Relaxed structures from a DFT study of interstitial C at the Σ11 (113)[1-10] symmetric tilt grain boundary in fluorite NiSi2

They can include metastable forms and reference structures, such as a clean host or a free molecule. Learned potentials proposed many of the starting structures, and made any amorphous part.

A slab (CNi42Si84), relaxed in r2SCAN with the first 21 atoms held:
127
Lattice="5.7128 -6.3158 0 5.7128 6.3158 0 0 0 35.05" pbc="T T F"
Ni 3.911 -2.376 16.39
Ni 7.72 -2.376 16.39
Ni 5.816 3.94 16.39
Si 3.719 -0.104 16.989
Si 7.528 -0.104 16.989
Si 5.624 6.212 16.989
Si 3.239 -3.394 18.323
Si 7.047 -3.394 18.323
Si 5.179 -1.893 18.329
Si 8.988 -1.893 18.329
Ni 1.791 0.472 18.328
Ni 5.599 0.472 18.328
Ni 9.408 0.472 18.328
Si 5.143 2.922 18.323
Si 7.084 4.423 18.329
Si 3.718 -0.099 19.673
Si 7.527 -0.099 19.673
Si 5.623 6.217 19.673
Ni 3.9 -2.373 20.252
Ni 7.709 -2.373 20.252
Ni 5.804 3.943 20.252
Si 5.753 -2.815 6.497
Si 3.848 3.5 6.497
Si 7.657 3.501 6.496
Ni 1.944 -0.482 6.909
Ni 5.752 -0.482 6.909
Ni 9.561 -0.483 6.909
Si 1.939 1.875 7.084
Si 5.747 1.875 7.084
Si 9.556 1.875 7.085
Si 5.753 -6.23 7.939
Si 3.849 0.086 7.939
Si 7.658 0.086 7.939
Ni 5.748 -3.958 8.576
Ni 3.844 2.358 8.577
Ni 7.652 2.358 8.576
Si 1.942 -1.66 8.811
Si 5.75 -1.66 8.811
Si 9.559 -1.66 8.811
Si 3.844 -3.405 9.695
Si 7.652 -3.405 9.695
Si 5.748 2.91 9.695
Ni 3.847 -1.09 10.038
Ni 7.656 -1.09 10.037
Ni 5.751 5.226 10.037
Si 5.744 -5.143 10.489
Si 3.84 1.173 10.49
Si 7.648 1.173 10.489
Si 1.942 -0.551 11.232
Si 5.751 -0.551 11.232
Si 9.56 -0.551 11.232
Ni 1.933 1.724 11.746
Ni 5.742 1.724 11.746
Ni 9.55 1.724 11.746
Si 3.852 -2.285 12.032
Si 7.66 -2.285 12.031
Si 5.756 4.03 12.031
Si 5.741 -4.031 12.958
Si 3.837 2.284 12.957
Si 7.646 2.284 12.958
Ni 1.947 -1.725 13.213
Ni 5.756 -1.725 13.213
Ni 9.565 -1.725 13.213
Si 1.934 0.533 13.733
Si 5.742 0.533 13.733
Si 9.551 0.533 13.733
Si 3.848 -1.197 14.479
Si 7.657 -1.197 14.479
Si 5.752 5.119 14.479
Ni 5.736 -5.239 14.96
Ni 3.831 1.075 14.96
Ni 7.64 1.076 14.961
Si 5.787 -2.892 15.27
Si 3.884 3.423 15.27
Si 7.692 3.424 15.27
Si 1.907 1.607 16.232
Si 5.715 1.607 16.232
Si 9.524 1.608 16.233
Si 1.898 1.612 20.426
Si 5.705 1.612 20.426
Si 9.516 1.612 20.425
Si 5.777 -2.89 21.374
Si 3.871 3.428 21.385
Si 7.677 3.429 21.381
Ni 5.725 -5.232 21.699
Ni 3.822 1.088 21.71
Ni 7.63 1.086 21.699
Si 3.831 -1.192 22.168
Si 7.65 -1.193 22.164
Si 5.734 5.121 22.167
Si 1.918 0.54 22.935
Si 5.736 0.545 22.939
Si 9.54 0.537 22.921
Ni 1.921 -1.719 23.42
Ni 5.75 -1.72 23.408
Ni 9.552 -1.722 23.437
Si 5.729 -4.021 23.703
Si 3.824 2.295 23.717
Si 7.632 2.296 23.706
Si 3.839 -2.296 24.58
Si 7.638 -2.281 24.619
Si 5.745 4.049 24.64
Ni 1.912 1.745 24.919
Ni 9.537 1.73 24.897
Ni 5.736 1.756 24.926
Si 1.919 -0.546 25.417
Si 5.751 -0.542 25.401
Si 9.552 -0.545 25.411
Si 3.825 1.13 26.122
Si 5.713 -5.104 26.17
Si 7.653 1.203 26.167
Ni 3.847 -1.117 26.478
Ni 7.631 -1.085 26.563
Ni 5.751 5.245 26.603
Si 3.818 -3.365 27.016
Si 7.63 -3.398 27.048
Si 5.724 2.919 27.058
Si 9.537 -1.844 27.732
Si 1.942 -1.573 27.959
Si 5.741 -1.546 27.995
Ni 3.817 2.211 28.031
Ni 5.707 -3.868 28.064
Ni 7.64 2.427 28.062
Si 3.816 -0.021 28.57
Si 7.84 0.212 28.587
Si 11.102 0.253 28.592
C 9.483 -0.495 28.946

A slab (CNi42Si84), relaxed in r2SCAN with the first 21 atoms held:
127
Lattice="5.7128 -6.3158 0 5.7128 6.3158 0 0 0 35.05" pbc="T T F"
Ni 3.911 -2.376 16.39
Ni 7.72 -2.376 16.39
Ni 5.816 3.94 16.39
Si 3.719 -0.104 16.989
Si 7.528 -0.104 16.989
Si 5.624 6.212 16.989
Si 3.239 -3.394 18.323
Si 7.047 -3.394 18.323
Si 5.179 -1.893 18.329
Si 8.988 -1.893 18.329
Ni 1.791 0.472 18.328
Ni 5.599 0.472 18.328
Ni 9.408 0.472 18.328
Si 5.143 2.922 18.323
Si 7.084 4.423 18.329
Si 3.718 -0.099 19.673
Si 7.527 -0.099 19.673
Si 5.623 6.217 19.673
Ni 3.9 -2.373 20.252
Ni 7.709 -2.373 20.252
Ni 5.804 3.943 20.252
C 5.641 2.948 6.189
Si 5.718 -2.917 6.492
Si 3.967 3.631 6.472
Si 7.271 3.701 6.473
Ni 1.9 -0.405 6.92
Ni 9.545 -0.441 6.924
Ni 5.722 -0.662 6.959
Si 1.956 1.911 7.051
Si 9.568 1.865 7.12
Si 5.734 1.582 7.368
Si 3.819 0.054 7.943
Si 7.639 0.054 7.926
Si 5.725 -6.218 7.969
Ni 7.667 2.37 8.498
Ni 5.766 -3.991 8.619
Ni 3.829 2.349 8.559
Si 9.577 -1.652 8.829
Si 1.922 -1.637 8.827
Si 5.746 -1.727 8.872
Si 3.835 -3.411 9.675
Si 7.661 -3.405 9.698
Si 5.753 2.911 9.688
Ni 3.836 -1.098 10.042
Ni 7.662 -1.08 10.028
Ni 5.749 5.21 10.061
Si 5.748 -5.158 10.52
Si 3.829 1.166 10.492
Si 7.655 1.186 10.461
Si 1.94 -0.552 11.245
Si 5.75 -0.547 11.225
Si 9.556 -0.549 11.24
Ni 5.746 1.724 11.72
Ni 9.541 1.728 11.736
Ni 1.938 1.725 11.755
Si 3.843 -2.288 12.036
Si 7.665 -2.283 12.029
Si 5.755 4.023 12.047
Si 5.738 -4.03 12.955
Si 3.843 2.282 12.958
Si 7.643 2.283 12.955
Ni 1.943 -1.727 13.219
Ni 5.756 -1.723 13.199
Ni 9.564 -1.727 13.214
Si 1.935 0.534 13.741
Si 5.745 0.533 13.725
Si 9.548 0.534 13.731
Si 3.85 -1.199 14.479
Si 7.654 -1.199 14.479
Si 5.75 5.121 14.483
Ni 5.732 -5.235 14.958
Ni 3.838 1.075 14.957
Ni 7.638 1.076 14.955
Si 5.787 -2.887 15.267
Si 3.885 3.423 15.273
Si 7.691 3.421 15.275
Si 1.907 1.607 16.232
Si 5.717 1.608 16.234
Si 9.521 1.607 16.234
Si 1.896 1.614 20.426
Si 5.704 1.613 20.426
Si 9.512 1.614 20.427
Si 5.775 -2.888 21.381
Si 3.87 3.428 21.382
Si 7.679 3.428 21.381
Ni 5.724 -5.226 21.698
Ni 3.82 1.089 21.698
Ni 7.628 1.089 21.699
Si 3.832 -1.188 22.164
Si 7.641 -1.188 22.164
Si 5.737 5.128 22.164
Si 1.922 0.549 22.938
Si 5.73 0.549 22.939
Si 9.538 0.549 22.938
Ni 1.93 -1.715 23.413
Ni 5.739 -1.716 23.413
Ni 9.548 -1.715 23.413
Si 5.727 -4.015 23.711
Si 3.823 2.301 23.711
Si 7.631 2.301 23.711
Si 3.834 -2.265 24.615
Si 7.643 -2.264 24.615
Si 5.739 4.051 24.616
Ni 1.918 1.76 24.917
Ni 5.727 1.76 24.918
Ni 9.535 1.76 24.917
Si 1.93 -0.529 25.398
Si 5.739 -0.529 25.398
Si 9.547 -0.529 25.398
Si 5.728 -5.103 26.184
Si 3.824 1.212 26.184
Si 7.633 1.212 26.184
Ni 3.834 -1.062 26.526
Ni 7.643 -1.062 26.527
Ni 5.739 5.254 26.528
Si 3.832 -3.352 27.044
Si 7.641 -3.352 27.043
Si 5.737 2.963 27.044
Si 1.926 -1.544 27.977
Si 5.734 -1.543 27.977
Si 9.542 -1.544 27.977
Ni 5.736 -3.906 28.073
Ni 3.831 2.409 28.074
Ni 7.64 2.409 28.074
Si 5.74 -6.201 28.562
Si 3.835 0.113 28.562
Si 7.644 0.114 28.562

A slab (CNi42Si84), relaxed in r2SCAN with the first 21 atoms held:
127
Lattice="5.7128 -6.3158 0 5.7128 6.3158 0 0 0 35.05" pbc="T T F"
Ni 3.911 -2.376 16.39
Ni 7.72 -2.376 16.39
Ni 5.816 3.94 16.39
Si 3.719 -0.104 16.989
Si 7.528 -0.104 16.989
Si 5.624 6.212 16.989
Si 3.239 -3.394 18.323
Si 7.047 -3.394 18.323
Si 5.179 -1.893 18.329
Si 8.988 -1.893 18.329
Ni 1.791 0.472 18.328
Ni 5.599 0.472 18.328
Ni 9.408 0.472 18.328
Si 5.143 2.922 18.323
Si 7.084 4.423 18.329
Si 3.718 -0.099 19.673
Si 7.527 -0.099 19.673
Si 5.623 6.217 19.673
Ni 3.9 -2.373 20.252
Ni 7.709 -2.373 20.252
Ni 5.804 3.943 20.252
Si 5.751 -2.816 6.495
Si 3.846 3.499 6.495
Si 7.654 3.499 6.495
Ni 1.942 -0.484 6.908
Ni 5.751 -0.484 6.908
Ni 9.559 -0.484 6.907
Si 1.936 1.873 7.083
Si 5.745 1.873 7.083
Si 9.553 1.873 7.083
Si 5.751 -6.232 7.937
Si 3.847 0.084 7.938
Si 7.656 0.085 7.938
Ni 5.746 -3.959 8.574
Ni 3.842 2.356 8.575
Ni 7.65 2.356 8.575
Si 1.94 -1.662 8.81
Si 5.749 -1.662 8.809
Si 9.557 -1.662 8.809
Si 3.842 -3.407 9.694
Si 7.65 -3.407 9.694
Si 5.746 2.909 9.694
Ni 3.846 -1.091 10.037
Ni 7.654 -1.091 10.037
Ni 5.75 5.225 10.037
Si 5.742 -5.144 10.488
Si 3.838 1.172 10.488
Si 7.646 1.172 10.488
Si 1.941 -0.553 11.231
Si 5.75 -0.553 11.232
Si 9.558 -0.553 11.232
Ni 1.931 1.723 11.745
Ni 5.74 1.723 11.745
Ni 9.548 1.723 11.745
Si 3.85 -2.287 12.03
Si 7.659 -2.287 12.03
Si 5.755 4.029 12.03
Si 5.74 -4.033 12.957
Si 3.836 2.282 12.956
Si 7.644 2.282 12.957
Ni 1.946 -1.726 13.212
Ni 5.754 -1.727 13.213
Ni 9.563 -1.727 13.213
Si 1.933 0.532 13.732
Si 5.741 0.531 13.732
Si 9.55 0.532 13.732
Si 3.846 -1.198 14.478
Si 7.655 -1.199 14.478
Si 5.751 5.118 14.478
Ni 5.735 -5.241 14.959
Ni 3.831 1.075 14.959
Ni 7.639 1.074 14.959
Si 5.787 -2.894 15.27
Si 3.883 3.422 15.27
Si 7.691 3.422 15.27
Si 1.906 1.606 16.231
Si 5.714 1.607 16.231
Si 9.523 1.607 16.232
Si 1.9 1.612 20.419
Si 5.706 1.611 20.425
Si 9.518 1.611 20.426
Si 5.771 -2.896 21.366
Si 3.878 3.421 21.365
Si 7.678 3.421 21.393
Ni 5.734 -5.233 21.697
Ni 3.818 1.081 21.696
Ni 7.632 1.083 21.704
Si 3.82 -1.196 22.172
Si 7.645 -1.193 22.164
Si 5.758 5.12 22.17
Si 1.926 0.518 22.929
Si 5.729 0.535 22.929
Si 9.548 0.537 22.929
Ni 5.709 -1.727 23.407
Ni 9.587 -1.727 23.406
Ni 1.935 -1.734 23.464
Si 5.726 -4.028 23.697
Si 3.834 2.288 23.694
Si 7.636 2.281 23.722
Si 7.649 -2.316 24.488
Si 3.842 -2.285 24.665
Si 5.738 4.029 24.665
Ni 1.924 1.716 24.901
Ni 5.726 1.739 24.915
Ni 9.546 1.739 24.917
Si 1.933 -0.559 25.45
Si 5.697 -0.55 25.406
Si 9.596 -0.551 25.404
Si 5.709 -5.16 26.141
Si 3.854 1.158 26.142
Si 7.636 1.153 26.15
Ni 7.647 -1.123 26.367
Ni 3.83 -1.089 26.644
Ni 5.749 5.224 26.645
Si 7.644 -3.331 26.892
Si 3.866 -3.426 27.104
Si 5.706 2.889 27.102
Si 5.845 -1.621 27.834
Si 9.44 -1.625 27.834
Si 1.932 -1.803 27.916
Ni 5.86 -3.947 28.038
Ni 3.713 2.366 28.044
Ni 7.642 2.239 28.076
Si 7.646 -0.045 28.519
C 1.928 1.613 28.458
Si 0.609 0.218 28.633
Si 3.25 0.217 28.634
